Relaxed structures from a DFT study of Mo(CH2CCH2) adsorbed on Mo(111)

They can include metastable forms and reference structures, such as a clean host or a free molecule. Learned potentials proposed many of the starting structures, and made any amorphous part.

A slab (C3H4Mo85), relaxed in rev-vdW-DF2 with the first 42 atoms held:
92
Lattice="11.7814 0 0 -5.8907 10.203 0 0 0 27.5" pbc="T T F"
Mo 9.257 0.486 6
Mo 1.683 1.943 6
Mo 5.891 3.401 6
Mo -1.683 4.859 6
Mo 2.525 6.316 6
Mo 6.732 7.774 6
Mo -0.841 9.231 6
Mo 6.732 0.972 6.909
Mo -0.841 2.429 6.909
Mo 3.366 3.887 6.909
Mo 7.574 5.344 6.909
Mo 0 6.802 6.909
Mo 4.208 8.26 6.909
Mo -3.366 9.717 6.909
Mo 0 0 7.818
Mo 4.208 1.458 7.818
Mo 8.415 2.915 7.818
Mo 0.842 4.373 7.818
Mo 5.049 5.83 7.818
Mo -2.525 7.288 7.818
Mo 1.683 8.745 7.818
Mo 9.257 0.486 8.727
Mo 1.683 1.943 8.727
Mo 5.891 3.401 8.727
Mo -1.683 4.859 8.727
Mo 2.525 6.316 8.727
Mo 6.732 7.774 8.727
Mo -0.841 9.231 8.727
Mo 6.732 0.972 9.636
Mo -0.841 2.429 9.636
Mo 3.366 3.887 9.636
Mo 7.574 5.344 9.636
Mo 0 6.802 9.636
Mo 4.208 8.26 9.636
Mo -3.366 9.717 9.636
Mo 0 0 10.545
Mo 4.208 1.458 10.545
Mo 8.415 2.915 10.545
Mo 0.842 4.373 10.545
Mo 5.049 5.83 10.545
Mo -2.525 7.288 10.545
Mo 1.683 8.745 10.545
Mo -1.677 4.864 11.438
Mo 9.262 0.48 11.47
Mo 1.675 1.945 11.472
Mo 5.883 3.405 11.464
Mo 2.525 6.311 11.466
Mo 6.737 7.775 11.465
Mo -0.841 9.234 11.464
Mo 6.725 0.972 12.387
Mo -0.849 2.434 12.374
Mo 3.367 3.885 12.393
Mo 7.568 5.332 12.393
Mo 0 6.802 12.382
Mo 4.207 8.264 12.395
Mo -3.37 9.715 12.398
Mo 11.77 0.013 13.3
Mo 4.201 1.45 13.289
Mo 8.42 2.908 13.264
Mo 0.82 4.36 13.314
Mo 5.06 5.838 13.293
Mo -2.521 7.283 13.304
Mo 1.675 8.733 13.293
Mo 9.225 0.523 14.247
Mo -1.699 4.843 14.186
Mo 1.679 1.944 14.26
Mo 5.879 3.4 14.271
Mo 2.533 6.305 14.265
Mo 6.727 7.778 14.263
Mo -0.847 9.244 14.271
Mo 6.724 0.968 15.03
Mo 3.373 3.88 15.015
Mo 4.204 8.284 15.012
Mo -3.384 9.716 15.027
Mo 7.557 5.348 15.064
Mo 0.015 6.817 15.056
Mo -0.872 2.369 15.182
Mo 4.205 1.469 15.744
Mo 11.766 0.007 15.794
Mo 0.875 4.466 15.825
Mo 5.051 5.843 15.755
Mo -2.527 7.328 15.803
Mo 1.678 8.729 15.759
Mo 8.252 2.912 15.898
Mo -1.56 4.869 16.639
C -1.586 2.809 17.241
C -0.793 1.569 17.37
H 10.388 0.73 17.784
H 0.15 1.711 17.926
C 8.996 3.18 17.954
H 8.789 4.281 18.152
H 8.693 2.606 18.839

A slab (C3H4Mo85), relaxed in rev-vdW-DF2 with the first 42 atoms held:
92
Lattice="11.7814 0 0 -5.8907 10.203 0 0 0 27.5" pbc="T T F"
Mo 9.257 0.486 6
Mo 1.683 1.943 6
Mo 5.891 3.401 6
Mo -1.683 4.859 6
Mo 2.525 6.316 6
Mo 6.732 7.774 6
Mo -0.841 9.231 6
Mo 6.732 0.972 6.909
Mo -0.841 2.429 6.909
Mo 3.366 3.887 6.909
Mo 7.574 5.344 6.909
Mo 0 6.802 6.909
Mo 4.208 8.26 6.909
Mo -3.366 9.717 6.909
Mo 0 0 7.818
Mo 4.208 1.458 7.818
Mo 8.415 2.915 7.818
Mo 0.842 4.373 7.818
Mo 5.049 5.83 7.818
Mo -2.525 7.288 7.818
Mo 1.683 8.745 7.818
Mo 9.257 0.486 8.727
Mo 1.683 1.943 8.727
Mo 5.891 3.401 8.727
Mo -1.683 4.859 8.727
Mo 2.525 6.316 8.727
Mo 6.732 7.774 8.727
Mo -0.841 9.231 8.727
Mo 6.732 0.972 9.636
Mo -0.841 2.429 9.636
Mo 3.366 3.887 9.636
Mo 7.574 5.344 9.636
Mo 0 6.802 9.636
Mo 4.208 8.26 9.636
Mo -3.366 9.717 9.636
Mo 0 0 10.545
Mo 4.208 1.458 10.545
Mo 8.415 2.915 10.545
Mo 0.842 4.373 10.545
Mo 5.049 5.83 10.545
Mo -2.525 7.288 10.545
Mo 1.683 8.745 10.545
Mo 2.523 6.318 11.442
Mo 9.26 0.487 11.464
Mo 1.682 1.941 11.46
Mo 5.885 3.407 11.471
Mo -1.687 4.863 11.47
Mo 6.732 7.77 11.469
Mo -0.844 9.229 11.47
Mo -0.004 6.798 12.33
Mo 6.734 0.976 12.387
Mo -0.842 2.423 12.384
Mo 3.368 3.883 12.39
Mo 7.576 5.345 12.412
Mo 4.206 8.254 12.39
Mo -3.362 9.702 12.397
Mo 4.193 1.462 13.294
Mo 8.405 2.92 13.29
Mo 0.833 4.38 13.284
Mo 5.036 5.833 13.33
Mo -2.513 7.286 13.321
Mo 1.674 8.736 13.288
Mo 5.891 10.183 13.29
Mo 2.481 6.315 14.22
Mo 9.255 0.478 14.261
Mo 1.676 1.942 14.257
Mo 5.888 3.402 14.284
Mo -1.674 4.846 14.267
Mo 6.743 7.758 14.284
Mo -0.809 9.238 14.262
Mo 6.726 0.998 15.018
Mo -0.851 2.401 15.007
Mo 7.596 5.345 15.041
Mo -3.355 9.697 15.022
Mo 3.369 3.875 15.062
Mo -0.068 6.811 15.086
Mo 4.22 8.26 15.061
Mo 8.404 2.909 15.742
Mo 4.182 1.451 15.753
Mo 0.88 4.21 15.835
Mo 4.993 5.84 15.814
Mo -2.516 7.3 15.815
Mo 1.779 8.871 15.835
Mo -5.883 10.195 15.754
Mo 2.213 6.373 16.665
C 0.093 6.78 17.291
H -0.35 4.664 17.564
H 0.466 8.909 17.562
C 0.386 5.474 17.822
C 0.849 7.883 17.824
H 0.73 5.357 18.863
H 1.211 7.866 18.865

A slab (C3H4Mo85), relaxed in rev-vdW-DF2 with the first 42 atoms held:
92
Lattice="11.7814 0 0 -5.8907 10.203 0 0 0 27.5" pbc="T T F"
Mo 9.257 0.486 6
Mo 1.683 1.943 6
Mo 5.891 3.401 6
Mo -1.683 4.859 6
Mo 2.525 6.316 6
Mo 6.732 7.774 6
Mo -0.841 9.231 6
Mo 6.732 0.972 6.909
Mo -0.841 2.429 6.909
Mo 3.366 3.887 6.909
Mo 7.574 5.344 6.909
Mo 0 6.802 6.909
Mo 4.208 8.26 6.909
Mo -3.366 9.717 6.909
Mo 0 0 7.818
Mo 4.208 1.458 7.818
Mo 8.415 2.915 7.818
Mo 0.842 4.373 7.818
Mo 5.049 5.83 7.818
Mo -2.525 7.288 7.818
Mo 1.683 8.745 7.818
Mo 9.257 0.486 8.727
Mo 1.683 1.943 8.727
Mo 5.891 3.401 8.727
Mo -1.683 4.859 8.727
Mo 2.525 6.316 8.727
Mo 6.732 7.774 8.727
Mo -0.841 9.231 8.727
Mo 6.732 0.972 9.636
Mo -0.841 2.429 9.636
Mo 3.366 3.887 9.636
Mo 7.574 5.344 9.636
Mo 0 6.802 9.636
Mo 4.208 8.26 9.636
Mo -3.366 9.717 9.636
Mo 0 0 10.545
Mo 4.208 1.458 10.545
Mo 8.415 2.915 10.545
Mo 0.842 4.373 10.545
Mo 5.049 5.83 10.545
Mo -2.525 7.288 10.545
Mo 1.683 8.745 10.545
Mo 1.679 1.95 11.444
Mo 9.253 0.484 11.467
Mo 5.889 3.404 11.463
Mo -1.681 4.861 11.466
Mo 2.527 6.311 11.474
Mo 6.73 7.777 11.466
Mo -0.844 9.229 11.468
Mo 6.73 0.962 12.391
Mo -0.855 2.423 12.377
Mo 3.359 3.885 12.373
Mo 7.566 5.344 12.393
Mo -0.001 6.796 12.401
Mo 4.203 8.249 12.408
Mo -3.358 9.71 12.394
Mo 11.775 0.006 13.306
Mo 4.197 1.471 13.286
Mo 8.415 2.921 13.294
Mo 0.852 4.353 13.308
Mo 5.037 5.811 13.302
Mo -2.541 7.29 13.295
Mo 1.68 8.743 13.289
Mo 1.698 1.936 14.164
Mo 5.883 3.375 14.229
Mo 9.233 0.468 14.271
Mo -1.686 4.876 14.27
Mo 2.524 6.31 14.282
Mo 6.715 7.785 14.264
Mo -0.846 9.215 14.272
Mo 6.728 0.974 15.02
Mo -0.886 2.419 15.038
Mo 7.55 5.34 15.015
Mo -0.006 6.802 15.026
Mo 4.199 8.233 15.031
Mo 3.394 3.904 15.149
Mo -3.378 9.713 15.062
Mo 1.661 8.742 15.741
Mo 11.747 0.038 15.811
Mo 8.411 2.929 15.76
Mo 0.765 4.332 15.817
Mo 5.068 5.797 15.808
Mo -2.552 7.293 15.758
Mo 4.247 1.429 15.859
Mo 1.62 2.028 16.654
C 4.2 4.273 17.309
C 3.789 2.851 17.407
H 5.322 4.319 17.425
H 3.708 4.933 18.051
C 2.876 2.436 18.428
H 2.931 1.393 18.782
H 2.548 3.149 19.198

A slab (C3H4Mo85), relaxed in rev-vdW-DF2 with the first 42 atoms held:
92
Lattice="11.7814 0 0 -5.8907 10.203 0 0 0 27.5" pbc="T T F"
Mo 9.257 0.486 6
Mo 1.683 1.943 6
Mo 5.891 3.401 6
Mo -1.683 4.859 6
Mo 2.525 6.316 6
Mo 6.732 7.774 6
Mo -0.841 9.231 6
Mo 6.732 0.972 6.909
Mo -0.841 2.429 6.909
Mo 3.366 3.887 6.909
Mo 7.574 5.344 6.909
Mo 0 6.802 6.909
Mo 4.208 8.26 6.909
Mo -3.366 9.717 6.909
Mo 0 0 7.818
Mo 4.208 1.458 7.818
Mo 8.415 2.915 7.818
Mo 0.842 4.373 7.818
Mo 5.049 5.83 7.818
Mo -2.525 7.288 7.818
Mo 1.683 8.745 7.818
Mo 9.257 0.486 8.727
Mo 1.683 1.943 8.727
Mo 5.891 3.401 8.727
Mo -1.683 4.859 8.727
Mo 2.525 6.316 8.727
Mo 6.732 7.774 8.727
Mo -0.841 9.231 8.727
Mo 6.732 0.972 9.636
Mo -0.841 2.429 9.636
Mo 3.366 3.887 9.636
Mo 7.574 5.344 9.636
Mo 0 6.802 9.636
Mo 4.208 8.26 9.636
Mo -3.366 9.717 9.636
Mo 0 0 10.545
Mo 4.208 1.458 10.545
Mo 8.415 2.915 10.545
Mo 0.842 4.373 10.545
Mo 5.049 5.83 10.545
Mo -2.525 7.288 10.545
Mo 1.683 8.745 10.545
Mo 2.522 6.317 11.443
Mo 9.254 0.481 11.467
Mo 1.688 1.943 11.47
Mo 5.887 3.396 11.47
Mo -1.686 4.86 11.462
Mo 6.734 7.772 11.459
Mo -0.838 9.235 11.47
Mo 3.366 3.881 12.332
Mo 6.725 0.967 12.411
Mo -0.853 2.425 12.391
Mo 7.576 5.343 12.385
Mo -0.002 6.798 12.388
Mo 4.204 8.255 12.388
Mo -3.362 9.725 12.397
Mo 4.194 1.471 13.319
Mo 8.408 2.907 13.289
Mo 0.844 4.369 13.288
Mo 5.037 5.821 13.287
Mo -2.514 7.3 13.292
Mo 1.68 8.734 13.331
Mo 5.882 10.189 13.292
Mo 2.532 6.274 14.217
Mo 9.244 0.485 14.284
Mo 1.648 1.969 14.27
Mo 5.881 3.418 14.268
Mo -1.692 4.866 14.262
Mo 6.728 7.767 14.251
Mo -0.845 9.248 14.286
Mo 6.71 0.993 15.041
Mo -0.874 2.409 15.02
Mo 7.591 5.352 15.009
Mo -3.369 9.741 15.02
Mo 3.375 3.824 15.09
Mo -0.022 6.812 15.063
Mo 4.206 8.266 15.06
Mo 8.409 2.917 15.741
Mo 4.186 1.459 15.811
Mo 0.664 4.4 15.837
Mo 5.157 5.953 15.837
Mo -2.54 7.307 15.757
Mo 1.686 8.692 15.811
Mo 5.893 10.182 15.754
Mo 2.616 6.025 16.664
C 3.323 3.99 17.292
H 1.29 3.25 17.565
H 5.377 4.664 17.57
C 1.989 4.094 17.825
C 4.307 4.896 17.826
H 1.825 4.415 18.867
H 4.233 5.252 18.866

A slab (C3H4Mo85), relaxed in rev-vdW-DF2 with the first 42 atoms held:
92
Lattice="11.7814 0 0 -5.8907 10.203 0 0 0 27.5" pbc="T T F"
Mo 9.257 0.486 6
Mo 1.683 1.943 6
Mo 5.891 3.401 6
Mo -1.683 4.859 6
Mo 2.525 6.316 6
Mo 6.732 7.774 6
Mo -0.841 9.231 6
Mo 6.732 0.972 6.909
Mo -0.841 2.429 6.909
Mo 3.366 3.887 6.909
Mo 7.574 5.344 6.909
Mo 0 6.802 6.909
Mo 4.208 8.26 6.909
Mo -3.366 9.717 6.909
Mo 0 0 7.818
Mo 4.208 1.458 7.818
Mo 8.415 2.915 7.818
Mo 0.842 4.373 7.818
Mo 5.049 5.83 7.818
Mo -2.525 7.288 7.818
Mo 1.683 8.745 7.818
Mo 9.257 0.486 8.727
Mo 1.683 1.943 8.727
Mo 5.891 3.401 8.727
Mo -1.683 4.859 8.727
Mo 2.525 6.316 8.727
Mo 6.732 7.774 8.727
Mo -0.841 9.231 8.727
Mo 6.732 0.972 9.636
Mo -0.841 2.429 9.636
Mo 3.366 3.887 9.636
Mo 7.574 5.344 9.636
Mo 0 6.802 9.636
Mo 4.208 8.26 9.636
Mo -3.366 9.717 9.636
Mo 0 0 10.545
Mo 4.208 1.458 10.545
Mo 8.415 2.915 10.545
Mo 0.842 4.373 10.545
Mo 5.049 5.83 10.545
Mo -2.525 7.288 10.545
Mo 1.683 8.745 10.545
Mo 2.522 6.313 11.432
Mo 9.26 0.484 11.464
Mo 1.686 1.946 11.476
Mo 5.886 3.403 11.471
Mo -1.687 4.861 11.466
Mo 6.73 7.769 11.465
Mo -0.84 9.235 11.462
Mo 6.733 0.972 12.39
Mo -0.844 2.429 12.396
Mo 3.358 3.884 12.36
Mo 7.568 5.343 12.397
Mo -0.008 6.792 12.379
Mo 4.215 8.256 12.387
Mo -3.368 9.722 12.396
Mo 4.191 1.469 13.302
Mo 8.418 2.914 13.291
Mo 0.846 4.365 13.305
Mo 5.025 5.817 13.325
Mo -2.526 7.292 13.291
Mo 1.687 8.744 13.31
Mo 5.888 10.188 13.298
Mo 5.886 3.403 14.234
Mo 2.513 6.309 14.16
Mo -0.848 9.232 14.246
Mo 9.263 0.498 14.269
Mo 1.662 1.972 14.288
Mo -1.695 4.862 14.27
Mo 6.731 7.748 14.265
Mo 6.722 0.992 15.008
Mo -0.851 2.427 15.037
Mo 7.552 5.343 15.028
Mo -0.034 6.823 15.046
Mo -3.359 9.729 15.02
Mo 3.367 3.832 15.136
Mo 4.236 8.271 15.063
Mo 8.413 2.929 15.744
Mo 4.255 1.405 15.798
Mo -2.534 7.301 15.759
Mo 1.679 8.743 15.804
Mo 5.898 10.182 15.761
Mo 0.698 4.406 15.875
Mo 5.009 5.889 15.903
Mo 2.513 6.272 16.587
C 4.094 3.193 17.331
H 5.196 3.105 17.365
C 3.499 4.497 17.364
H 1.557 3.581 17.794
C 2.082 4.576 17.87
H 3.569 2.433 17.951
H 1.913 4.967 18.889
